Relaxed structures from a DFT study of these cases:
- MoCl5 adsorbed on a full inhibitor layer of acetic acid (bound by AcOH + OH* → C2H3O2* + H2O; 4.5 per nm²) on hydroxylated monoclinic ZrO2(-111), with 4.5 bridging OH per nm²
- the reaction [C2H3O2]* + MoCl5 → Cl* + [C2H3O2]MoCl4* at a full inhibitor layer of acetic acid (bound by AcOH + OH* → C2H3O2* + H2O; 4.5 per nm²) on hydroxylated monoclinic ZrO2(-111), with 4.5 bridging OH per nm²
- the reaction MoCl5 → MoCl4* + Cl* at a full inhibitor layer of acetic acid (bound by AcOH + OH* → C2H3O2* + H2O; 4.5 per nm²) on hydroxylated monoclinic ZrO2(-111), with 4.5 bridging OH per nm²
- MoCl5 adsorbed on a full inhibitor layer of acetic acid (bound by AcOH + OH* → C2H3O2* + H2O; 4.5 per nm²), less one molecule per cell, on hydroxylated monoclinic ZrO2(-111), with 4.5 bridging OH per nm²
- the reaction [C2H3O2]* + MoCl5 → Cl* + [C2H3O2]MoCl4* at a full inhibitor layer of acetic acid (bound by AcOH + OH* → C2H3O2* + H2O; 4.5 per nm²), less one molecule per cell, on hydroxylated monoclinic ZrO2(-111), with 4.5 bridging OH per nm²
- the reaction O-H* + MoCl5 → O-MoCl4* + HCl at a full inhibitor layer of acetic acid (bound by AcOH + OH* → C2H3O2* + H2O; 4.5 per nm²), less one molecule per cell, on hydroxylated monoclinic ZrO2(-111), with 4.5 bridging OH per nm²
- the reaction MoCl5 → MoCl4* + Cl* at a full inhibitor layer of acetic acid (bound by AcOH + OH* → C2H3O2* + H2O; 4.5 per nm²), less one molecule per cell, on hydroxylated monoclinic ZrO2(-111), with 4.5 bridging OH per nm²

They can include metastable forms and reference structures, such as a clean host or a free molecule. Learned potentials proposed many of the starting structures, and made any amorphous part.

A slab (C10Cl5H22MoO83Zr36, net moment 1 μB), relaxed in r2SCAN+rVV10 with the first 45 atoms held:
157
Lattice="11.9703 0 0 -4.9808 11.1149 0 0 0 27.5" pbc="T T F"
H 0.136 2.003 6.001
H 6.455 5.707 6.001
H 0.808 9.414 6
H 7.439 2.711 6.131
H 1.79 6.416 6.131
H -3.862 10.115 6.135
O -0.314 2.757 6.399
O 6.005 6.461 6.4
O 0.357 10.167 6.4
O 7.946 3.331 6.665
O 2.297 7.037 6.664
O -3.355 10.739 6.665
O 10.665 0.424 7.316
O 5.014 4.129 7.315
O -0.636 7.834 7.316
O 4.149 0.677 7.63
O 8.146 0.699 7.563
Zr 9.684 2.355 7.648
O -1.501 4.382 7.631
O 2.496 4.404 7.561
Zr 4.033 6.059 7.648
O -3.155 8.109 7.562
O 4.819 8.087 7.63
Zr -1.617 9.764 7.647
Zr 3.741 2.632 8.046
Zr -1.91 6.337 8.046
Zr 4.411 10.042 8.046
Zr 6.226 0.108 8.101
Zr 0.575 3.813 8.1
Zr 6.894 7.518 8.101
O 1.751 2.014 8.175
O 8.07 5.719 8.178
O 2.42 9.424 8.178
Zr 0.501 0.4 8.405
Zr 6.821 4.106 8.405
Zr 1.17 7.811 8.405
O 5.89 2.14 8.743
O 0.24 5.845 8.743
O 6.559 9.55 8.743
O -0.659 2.231 9.026
O 5.661 5.936 9.027
O 0.01 9.641 9.027
O 8.57 3.07 9.241
O 2.919 6.775 9.241
O -2.731 10.48 9.241
O 3.801 3.003 9.985
O -1.846 6.726 9.983
O 4.46 10.425 9.988
O 6.686 0.186 10.328
O 1.026 3.898 10.312
O 7.344 7.601 10.311
O 0.243 0.32 10.538
O 6.566 4.013 10.543
O 0.917 7.726 10.546
Zr 5.558 2.03 10.85
Zr -0.092 5.746 10.867
Zr 6.203 9.453 10.873
O -1.403 4.175 11.044
O 4.255 0.461 11.054
O 4.91 7.873 11.054
Zr -0.277 2.336 11.156
Zr 6.055 6.042 11.151
Zr 0.408 9.742 11.167
Zr -2.678 10.948 11.243
Zr 8.623 3.552 11.252
Zr 2.967 7.233 11.275
O 9.741 1.743 11.416
O 4.093 5.43 11.396
O -1.547 9.143 11.419
Zr 8.453 0.149 11.607
Zr 2.777 3.884 11.568
Zr -2.871 7.571 11.566
O 1.807 1.862 11.848
O 8.131 5.574 11.855
O 2.477 9.255 11.898
O 7.307 1.994 12.111
O 1.641 5.692 12.112
O -3.992 9.407 12.07
O 4.544 2.915 12.441
O -1.116 6.632 12.452
O 5.207 10.346 12.455
O -0.2 2.805 13.182
O 6.113 6.469 13.152
O 0.476 10.197 13.202
O -2.338 11.047 13.44
O 8.951 3.666 13.46
O 3.297 7.297 13.47
O 8.077 0.039 13.711
O 2.454 3.759 13.654
O -3.193 7.487 13.674
Zr 1.533 1.757 13.939
Zr 7.829 5.478 13.998
Zr 2.234 9.114 14.015
O 0.246 0.206 14.183
Zr 7.714 2.059 14.293
O 6.556 3.877 14.287
O 0.883 7.591 14.267
Zr -3.635 9.475 14.294
Zr 4.552 3.298 14.388
Zr 2.057 5.718 14.439
Zr -1.111 7.041 14.416
O 6.423 8.837 14.524
Zr 5.229 10.735 14.488
O 5.771 1.477 14.713
Zr -1.313 3.638 14.728
O 0.07 5.211 14.676
Zr 5.041 7.306 14.739
Zr -0.634 11.018 14.702
O 9.751 1.627 14.816
O 4.143 5.256 14.898
O -1.601 9.08 14.966
O 3.273 1.738 15.103
O -2.367 5.488 15.091
O 3.977 9.156 15.088
O 0.586 2.69 15.737
O 6.78 6.308 15.676
O 1.199 9.983 15.771
H 6.455 5.675 16.324
O 2.488 6.935 16.25
O 7.941 2.75 16.397
O 1.996 4.301 16.4
O -3.867 9.946 16.422
C 1.386 3.247 16.608
O 5.983 10.681 16.597
O 10.036 3.393 16.848
O 4.589 7.136 16.932
C 0.823 10.45 16.906
O -0.297 11.004 16.97
C 7.078 10.307 17.086
C 8.911 2.941 17.192
C 3.371 6.928 17.164
Cl -0.4 7.468 17.268
H 2.142 1.582 17.636
H 2.768 10.484 17.756
C 1.565 2.48 17.879
Cl 8.489 6.843 17.858
C 1.737 10.321 18.074
H 0.59 2.162 18.251
H 1.666 9.295 18.443
C 8.71 2.582 18.636
H 2.102 3.061 18.625
C 2.946 6.634 18.57
C 7.187 10.236 18.585
H 2.865 5.547 18.652
H 9.125 1.58 18.781
H 1.957 7.043 18.768
H 7.653 2.56 18.889
H 6.807 9.258 18.894
H -3.746 10.319 18.906
H 1.448 11.004 18.868
Mo -1.662 6.762 19.089
H 6.567 10.996 19.055
H 9.252 3.263 19.29
Cl -0.334 4.977 19.309
H 3.679 6.996 19.287
Cl -1.056 8.652 20.142
Cl 9.107 6.108 20.954

A slab (C10H22O83Zr36), relaxed in r2SCAN+rVV10 with the first 45 atoms held:
151
Lattice="11.9703 0 0 -4.9808 11.1149 0 0 0 27.5" pbc="T T F"
H 0.136 2.003 6.001
H 6.455 5.707 6.001
H 0.808 9.414 6
H 7.439 2.711 6.131
H 1.79 6.416 6.131
H -3.862 10.115 6.135
O -0.314 2.757 6.399
O 6.005 6.461 6.4
O 0.357 10.167 6.4
O 7.946 3.331 6.665
O 2.297 7.037 6.664
O -3.355 10.739 6.665
O 10.665 0.424 7.316
O 5.014 4.129 7.315
O -0.636 7.834 7.316
O 4.149 0.677 7.63
O 8.146 0.699 7.563
Zr 9.684 2.355 7.648
O -1.501 4.382 7.631
O 2.496 4.404 7.561
Zr 4.033 6.059 7.648
O -3.155 8.109 7.562
O 4.819 8.087 7.63
Zr -1.617 9.764 7.647
Zr 3.741 2.632 8.046
Zr -1.91 6.337 8.046
Zr 4.411 10.042 8.046
Zr 6.226 0.108 8.101
Zr 0.575 3.813 8.1
Zr 6.894 7.518 8.101
O 1.751 2.014 8.175
O 8.07 5.719 8.178
O 2.42 9.424 8.178
Zr 0.501 0.4 8.405
Zr 6.821 4.106 8.405
Zr 1.17 7.811 8.405
O 5.89 2.14 8.743
O 0.24 5.845 8.743
O 6.559 9.55 8.743
O -0.659 2.231 9.026
O 5.661 5.936 9.027
O 0.01 9.641 9.027
O 8.57 3.07 9.241
O 2.919 6.775 9.241
O -2.731 10.48 9.241
O 3.801 3 9.987
O -1.845 6.724 9.98
O 4.459 10.426 9.987
O 6.685 0.186 10.328
O 1.028 3.896 10.312
O 7.34 7.599 10.31
O 0.242 0.322 10.537
O 6.566 4.014 10.544
O 0.917 7.725 10.546
Zr 5.559 2.03 10.853
Zr -0.088 5.742 10.858
Zr 6.202 9.455 10.872
O -1.404 4.176 11.041
O 4.256 0.46 11.058
O 4.912 7.871 11.059
Zr -0.277 2.335 11.157
Zr 6.054 6.04 11.158
Zr 0.408 9.74 11.168
Zr -2.677 10.948 11.244
Zr 8.622 3.555 11.256
Zr 2.968 7.234 11.276
O 9.741 1.746 11.418
O 4.093 5.43 11.397
O -1.546 9.141 11.419
Zr 8.451 0.152 11.606
Zr 2.78 3.881 11.571
Zr -2.878 7.572 11.554
O 1.809 1.86 11.851
O 8.126 5.575 11.861
O 2.478 9.254 11.895
O 7.307 1.995 12.114
O 1.641 5.69 12.113
O -3.992 9.41 12.062
O 4.552 2.92 12.447
O -1.117 6.63 12.436
O 5.203 10.35 12.447
O -0.194 2.818 13.179
O 6.108 6.456 13.168
O 0.475 10.192 13.204
O -2.337 11.039 13.445
O 8.945 3.671 13.467
O 3.3 7.3 13.471
O 8.075 0.032 13.712
O 2.456 3.756 13.654
O -3.19 7.491 13.653
Zr 1.537 1.756 13.943
Zr 7.826 5.482 14.017
Zr 2.239 9.111 14.013
O 0.248 0.209 14.178
Zr 7.713 2.052 14.301
O 6.563 3.872 14.324
O 0.879 7.594 14.261
Zr -3.633 9.469 14.294
Zr 4.555 3.299 14.399
Zr 2.057 5.718 14.43
Zr -1.114 7.046 14.378
O 6.416 8.851 14.498
Zr 5.231 10.731 14.48
O 5.77 1.466 14.717
Zr -1.312 3.644 14.72
O 0.07 5.225 14.695
Zr -0.636 11.008 14.704
O 9.758 1.626 14.791
Zr 5.046 7.302 14.756
O 4.136 5.26 14.895
O -1.592 9.056 14.984
O 3.275 1.734 15.106
O -2.36 5.501 15.089
O 3.979 9.15 15.097
O 0.588 2.693 15.731
O 6.824 6.385 15.672
O 1.202 9.965 15.777
O 2.445 6.941 16.251
O 7.96 2.655 16.433
O 1.998 4.302 16.398
O -3.869 9.949 16.412
H 6.693 5.935 16.51
C 1.363 3.266 16.615
O 5.982 10.685 16.597
O 10.048 3.355 16.828
O 4.549 7.114 16.944
C 0.789 10.367 16.921
O -0.319 10.948 16.979
C 7.081 10.316 17.079
C 8.964 2.826 17.187
C 3.327 6.923 17.165
H 2.039 1.632 17.744
H 2.649 9.862 17.834
C 1.466 2.547 17.922
C 1.636 10.136 18.126
H 0.468 2.259 18.253
H 9.172 1.278 18.584
C 8.865 2.329 18.601
C 2.883 6.639 18.569
C 7.206 10.256 18.577
H 1.973 3.151 18.67
H 2.988 5.562 18.719
H 1.835 6.891 18.704
H 1.195 9.325 18.71
H 1.636 11.029 18.749
H 6.846 9.273 18.891
H -3.726 10.354 18.887
H 7.84 2.38 18.962
H 6.579 11.01 19.049
H 9.54 2.875 19.256
H 3.514 7.152 19.293

A slab (C10Cl5H22MoO83Zr36, net moment 1 μB), relaxed in r2SCAN+rVV10 with the first 45 atoms held:
157
Lattice="11.9703 0 0 -4.9808 11.1149 0 0 0 27.5" pbc="T T F"
H 0.136 2.003 6.001
H 6.455 5.707 6.001
H 0.808 9.414 6
H 7.439 2.711 6.131
H 1.79 6.416 6.131
H -3.862 10.115 6.135
O -0.314 2.757 6.399
O 6.005 6.461 6.4
O 0.357 10.167 6.4
O 7.946 3.331 6.665
O 2.297 7.037 6.664
O -3.355 10.739 6.665
O 10.665 0.424 7.316
O 5.014 4.129 7.315
O -0.636 7.834 7.316
O 4.149 0.677 7.63
O 8.146 0.699 7.563
Zr 9.684 2.355 7.648
O -1.501 4.382 7.631
O 2.496 4.404 7.561
Zr 4.033 6.059 7.648
O -3.155 8.109 7.562
O 4.819 8.087 7.63
Zr -1.617 9.764 7.647
Zr 3.741 2.632 8.046
Zr -1.91 6.337 8.046
Zr 4.411 10.042 8.046
Zr 6.226 0.108 8.101
Zr 0.575 3.813 8.1
Zr 6.894 7.518 8.101
O 1.751 2.014 8.175
O 8.07 5.719 8.178
O 2.42 9.424 8.178
Zr 0.501 0.4 8.405
Zr 6.821 4.106 8.405
Zr 1.17 7.811 8.405
O 5.89 2.14 8.743
O 0.24 5.845 8.743
O 6.559 9.55 8.743
O -0.659 2.231 9.026
O 5.661 5.936 9.027
O 0.01 9.641 9.027
O 8.57 3.07 9.241
O 2.919 6.775 9.241
O -2.731 10.48 9.241
O 3.799 3.01 9.99
O -1.847 6.706 9.984
O 4.456 10.416 9.984
O 6.677 0.188 10.326
O 1.036 3.904 10.323
O 7.336 7.589 10.315
O 0.243 0.319 10.541
O 6.566 4.028 10.54
O 0.912 7.72 10.541
Zr 5.541 2.046 10.876
Zr -0.085 5.735 10.861
Zr 6.2 9.458 10.873
O -1.401 4.174 11.047
O 4.249 0.466 11.066
O 4.918 7.861 11.081
Zr -0.264 2.337 11.169
Zr 8.628 3.524 11.228
Zr 6.039 6.045 11.168
Zr 0.404 9.751 11.159
Zr 2.955 7.247 11.257
Zr -2.686 10.957 11.254
O 9.753 1.728 11.404
O 4.095 5.452 11.408
O -1.557 9.145 11.393
Zr -2.862 7.587 11.548
Zr 8.442 0.147 11.599
Zr 2.804 3.871 11.603
O 1.815 1.868 11.858
O 8.127 5.557 11.851
O 2.456 9.264 11.88
O 7.312 2.003 12.09
O 1.65 5.703 12.135
O -3.998 9.391 12.063
O -1.093 6.658 12.444
O 5.163 10.293 12.445
O 4.571 2.95 12.467
O -0.186 2.843 13.18
O 0.45 10.149 13.198
O 6.15 6.456 13.267
O 8.948 3.651 13.422
O 3.259 7.363 13.438
O -2.356 11.027 13.424
O -3.205 7.459 13.638
O 8.06 0.046 13.693
O 2.444 3.744 13.668
Zr 7.892 5.428 13.912
O 0.186 0.203 13.955
Zr 1.518 1.743 13.959
Zr 2.191 9.16 14.014
Zr 7.686 2.042 14.303
Zr -3.648 9.457 14.274
O 6.599 3.917 14.399
Zr 2.045 5.714 14.397
Zr -1.119 7.045 14.397
O 0.901 7.584 14.393
Zr 4.544 3.302 14.504
Zr 5.247 10.764 14.469
O 5.754 1.44 14.595
O 6.426 8.813 14.609
O 9.776 1.635 14.727
Zr -1.331 3.628 14.713
O 0.047 5.221 14.672
O 4.15 5.317 14.745
Zr 4.905 7.352 14.686
Zr -0.672 11.014 14.706
O -1.587 9.039 14.913
O 3.259 1.711 15.058
O -2.39 5.474 15.057
O 3.969 9.2 15.073
O 0.597 2.746 15.782
O 1.22 10.02 15.786
O -3.623 10.568 16.138
O 2.888 7.025 16.176
O 1.952 4.456 16.296
O 7.942 2.398 16.428
O 6.161 10.895 16.525
C 1.184 3.542 16.633
O 9.932 3.354 16.771
O 4.949 6.937 16.919
Cl 8.325 7.713 16.914
C 0.742 10.394 16.92
C -4.61 10.855 16.9
O -0.397 10.912 16.932
H 6.075 4.348 17.053
O 6.88 5.12 17.086
C 3.687 6.832 17.139
C 8.903 2.747 17.179
Cl 4.866 3.25 17.151
H 2.536 9.834 17.933
C 0.889 3.36 18.085
H 0.113 2.621 18.246
C 1.546 10.225 18.159
C -4.25 11.108 18.328
H 1.605 0.641 18.373
Mo 7.024 6.348 18.357
H 0.582 4.322 18.499
C 3.161 6.491 18.482
H 2.097 6.707 18.523
C 8.801 2.396 18.63
H 1.814 3.068 18.588
H 3.32 5.419 18.628
H 6.599 0.079 18.656
H 8.979 1.32 18.723
H 1.018 9.553 18.838
H -3.954 10.148 18.756
H -0.104 0.395 18.897
H 7.794 2.605 18.994
H 9.537 2.936 19.219
H 3.712 7.011 19.264
Cl 6.153 8.246 19.359
Cl 8.941 5.927 19.49
Cl 5.866 5.035 19.881

A slab (C10Cl5H22MoO83Zr36, net moment 1 μB), relaxed in r2SCAN+rVV10 with the first 45 atoms held:
157
Lattice="11.9703 0 0 -4.9808 11.1149 0 0 0 27.5" pbc="T T F"
H 0.136 2.003 6.001
H 6.455 5.707 6.001
H 0.808 9.414 6
H 7.439 2.711 6.131
H 1.79 6.416 6.131
H -3.862 10.115 6.135
O -0.314 2.757 6.399
O 6.005 6.461 6.4
O 0.357 10.167 6.4
O 7.946 3.331 6.665
O 2.297 7.037 6.664
O -3.355 10.739 6.665
O 10.665 0.424 7.316
O 5.014 4.129 7.315
O -0.636 7.834 7.316
O 4.149 0.677 7.63
O 8.146 0.699 7.563
Zr 9.684 2.355 7.648
O -1.501 4.382 7.631
O 2.496 4.404 7.561
Zr 4.033 6.059 7.648
O -3.155 8.109 7.562
O 4.819 8.087 7.63
Zr -1.617 9.764 7.647
Zr 3.741 2.632 8.046
Zr -1.91 6.337 8.046
Zr 4.411 10.042 8.046
Zr 6.226 0.108 8.101
Zr 0.575 3.813 8.1
Zr 6.894 7.518 8.101
O 1.751 2.014 8.175
O 8.07 5.719 8.178
O 2.42 9.424 8.178
Zr 0.501 0.4 8.405
Zr 6.821 4.106 8.405
Zr 1.17 7.811 8.405
O 5.89 2.14 8.743
O 0.24 5.845 8.743
O 6.559 9.55 8.743
O -0.659 2.231 9.026
O 5.661 5.936 9.027
O 0.01 9.641 9.027
O 8.57 3.07 9.241
O 2.919 6.775 9.241
O -2.731 10.48 9.241
O 3.804 3.013 9.988
O -1.849 6.717 9.986
O 4.461 10.416 9.987
O 6.682 0.187 10.324
O 1.029 3.907 10.315
O 7.343 7.589 10.318
O 0.242 0.319 10.541
O 6.567 4.025 10.541
O 0.909 7.72 10.542
Zr 5.547 2.04 10.867
Zr -0.091 5.74 10.865
Zr 6.203 9.453 10.871
O 4.248 0.469 11.048
O -1.407 4.172 11.037
O 4.922 7.861 11.076
Zr -0.271 2.339 11.16
Zr 8.623 3.536 11.239
Zr 6.05 6.043 11.17
Zr 0.405 9.744 11.158
Zr -2.682 10.96 11.244
Zr 2.96 7.243 11.262
O 9.749 1.731 11.414
O 4.1 5.449 11.409
O -1.555 9.142 11.412
Zr 8.445 0.144 11.601
Zr 2.794 3.885 11.582
Zr -2.864 7.568 11.566
O 1.809 1.881 11.843
O 8.12 5.561 11.872
O 2.471 9.256 11.875
O 7.307 1.998 12.091
O 1.648 5.704 12.117
O -3.995 9.39 12.066
O 4.574 2.956 12.468
O -1.126 6.616 12.457
O 5.182 10.293 12.456
O -0.18 2.866 13.174
O 0.486 10.202 13.171
O 6.143 6.447 13.251
O 8.925 3.653 13.439
O -2.351 11.072 13.403
O 3.291 7.346 13.45
O 2.459 3.767 13.648
O 8.06 0.033 13.693
O -3.209 7.457 13.681
Zr 1.526 1.773 13.942
O 0.208 0.217 13.999
Zr 7.865 5.434 13.977
Zr 2.203 9.142 14.005
O 0.865 7.596 14.235
Zr -3.627 9.479 14.246
Zr 7.685 2.032 14.288
O 6.582 3.902 14.432
Zr 2.04 5.729 14.409
Zr -1.125 7.045 14.414
Zr 4.54 3.322 14.467
Zr 5.255 10.751 14.477
O 5.747 1.462 14.612
O 9.774 1.62 14.689
Zr -1.333 3.619 14.711
O 0.062 5.228 14.728
Zr 4.953 7.342 14.707
O 6.464 8.81 14.661
Zr -0.66 11.032 14.662
O 4.149 5.329 14.833
O -1.558 9.082 14.815
O 3.261 1.736 15.062
O -2.372 5.443 15.072
O 3.973 9.184 15.071
O 0.584 2.731 15.784
O 1.2 9.991 15.77
O 7.144 6.213 16.158
O 2.462 6.995 16.202
O -3.648 10.418 16.181
O 2.041 4.352 16.285
O 7.916 2.299 16.436
O 6.17 10.944 16.54
C 1.154 3.557 16.619
O 9.931 3.2 16.74
O 4.576 7.124 16.847
C 0.689 10.326 16.898
C -4.597 10.88 16.899
O -0.433 10.883 16.896
C 8.952 2.517 17.138
C 3.354 6.955 17.108
Cl 4.738 2.929 17.306
Cl -2.397 7.819 17.267
Mo 7.694 6.512 17.764
H 5.389 3.947 17.865
C 0.676 3.586 18.036
H 2.438 9.713 17.957
H 1.529 1.072 18.095
C 0.816 0.26 18.245
H -0.058 2.818 18.239
H 0.221 4.566 18.204
C 1.428 10.059 18.162
H 9.207 0.829 18.355
C 8.996 1.893 18.498
C 2.945 6.689 18.518
H 1.537 3.504 18.701
H 3.062 5.614 18.68
H 1.9 6.947 18.671
H 0.881 9.304 18.729
H -3.622 10.577 18.749
H -0.025 0.591 18.849
Cl 6.783 8.335 18.771
H 1.442 10.969 18.762
Cl 9.223 5.209 18.882
H 8.028 1.995 18.986
H 9.776 2.333 19.112
Cl 6.12 5.277 19.062
H 3.602 7.202 19.217

A slab (C10Cl4H21MoO83Zr36, net moment 1 μB), relaxed in r2SCAN+rVV10 with the first 45 atoms held:
155
Lattice="11.9703 0 0 -4.9808 11.1149 0 0 0 27.5" pbc="T T F"
H 0.136 2.003 6.001
H 6.455 5.707 6.001
H 0.808 9.414 6
H 7.439 2.711 6.131
H 1.79 6.416 6.131
H -3.862 10.115 6.135
O -0.314 2.757 6.399
O 6.005 6.461 6.4
O 0.357 10.167 6.4
O 7.946 3.331 6.665
O 2.297 7.037 6.664
O -3.355 10.739 6.665
O 10.665 0.424 7.316
O 5.014 4.129 7.315
O -0.636 7.834 7.316
O 4.149 0.677 7.63
O 8.146 0.699 7.563
Zr 9.684 2.355 7.648
O -1.501 4.382 7.631
O 2.496 4.404 7.561
Zr 4.033 6.059 7.648
O -3.155 8.109 7.562
O 4.819 8.087 7.63
Zr -1.617 9.764 7.647
Zr 3.741 2.632 8.046
Zr -1.91 6.337 8.046
Zr 4.411 10.042 8.046
Zr 6.226 0.108 8.101
Zr 0.575 3.813 8.1
Zr 6.894 7.518 8.101
O 1.751 2.014 8.175
O 8.07 5.719 8.178
O 2.42 9.424 8.178
Zr 0.501 0.4 8.405
Zr 6.821 4.106 8.405
Zr 1.17 7.811 8.405
O 5.89 2.14 8.743
O 0.24 5.845 8.743
O 6.559 9.55 8.743
O -0.659 2.231 9.026
O 5.661 5.936 9.027
O 0.01 9.641 9.027
O 8.57 3.07 9.241
O 2.919 6.775 9.241
O -2.731 10.48 9.241
O 3.805 3.007 9.99
O -1.85 6.719 9.984
O 4.463 10.426 9.983
O 6.68 0.19 10.326
O 1.032 3.903 10.318
O 7.343 7.595 10.312
O 0.243 0.317 10.541
O 6.567 4.022 10.542
O 0.909 7.722 10.544
Zr 5.549 2.039 10.868
Zr -0.095 5.741 10.86
Zr 6.209 9.452 10.869
O -1.404 4.174 11.037
O 4.913 7.867 11.045
O 4.251 0.464 11.058
Zr -0.269 2.336 11.163
Zr 8.626 3.544 11.245
Zr 6.048 6.042 11.156
Zr 0.403 9.748 11.167
Zr 2.963 7.248 11.258
Zr -2.682 10.948 11.251
O 9.75 1.737 11.416
O 4.093 5.443 11.404
O -1.553 9.141 11.416
Zr 8.448 0.146 11.593
Zr 2.795 3.876 11.584
Zr -2.875 7.575 11.566
O 1.819 1.862 11.847
O 8.121 5.569 11.868
O 2.461 9.266 11.876
O 7.316 1.998 12.093
O 1.642 5.698 12.12
O -3.993 9.397 12.079
O -1.127 6.63 12.446
O 5.18 10.29 12.441
O 4.565 2.935 12.476
O -0.171 2.849 13.174
O 6.133 6.487 13.19
O 0.462 10.188 13.202
O 3.281 7.348 13.429
O -2.325 11.051 13.447
O 8.956 3.685 13.451
O 8.058 0.028 13.694
O 2.452 3.752 13.652
O -3.202 7.478 13.676
Zr 1.542 1.758 13.943
O 0.223 0.205 14.027
Zr 7.851 5.458 13.985
Zr 2.214 9.137 14.007
Zr 7.707 2.038 14.28
O 6.582 3.88 14.31
O 0.862 7.601 14.262
Zr -3.63 9.487 14.31
Zr 2.025 5.733 14.362
Zr -1.139 7.049 14.398
Zr 4.559 3.324 14.466
Zr 5.246 10.744 14.456
O 9.795 1.621 14.649
O 6.466 8.809 14.64
O 5.764 1.464 14.674
Zr -1.311 3.632 14.718
O 0.04 5.238 14.676
Zr 4.977 7.317 14.69
Zr -0.637 11.034 14.715
O 4.124 5.329 14.772
O -1.606 9.054 14.981
O 3.28 1.752 15.106
O -2.397 5.486 15.121
O 3.987 9.162 15.064
O 0.651 2.734 15.74
O 6.685 6.13 15.848
O 1.206 9.976 15.784
O 2.575 7.039 16.159
O 2.006 4.439 16.273
O -3.749 10.422 16.31
O 8.031 2.368 16.388
O 6.026 10.841 16.517
C 1.434 3.38 16.564
O 10.093 3.135 16.775
O 4.621 7.034 16.943
C 0.743 10.329 16.929
C -4.782 10.714 16.992
O -0.351 10.935 16.958
C 9.069 2.477 17.112
C 3.357 6.87 17.127
Cl 5.254 3.918 17.394
Mo 6.557 5.971 17.613
H 2.096 1.792 17.769
Cl 7.926 7.851 17.818
C 1.637 2.774 17.906
H 2.561 9.879 17.941
H 9.421 0.724 18.194
C 1.5 9.986 18.162
C 9.079 1.741 18.413
H 0.663 2.633 18.376
H 1.714 6.416 18.367
H 2.282 3.397 18.521
Cl 8.269 4.819 18.503
C 2.793 6.514 18.456
H 1.123 9.026 18.527
C -4.639 10.89 18.477
H -0.13 0.704 18.787
H 8.077 1.702 18.832
H 3.233 5.573 18.785
H -3.597 10.856 18.784
H 1.325 10.733 18.933
H 6.793 10.072 18.958
H 9.773 2.199 19.114
H 3.063 7.263 19.199
Cl 5.653 6.463 19.703
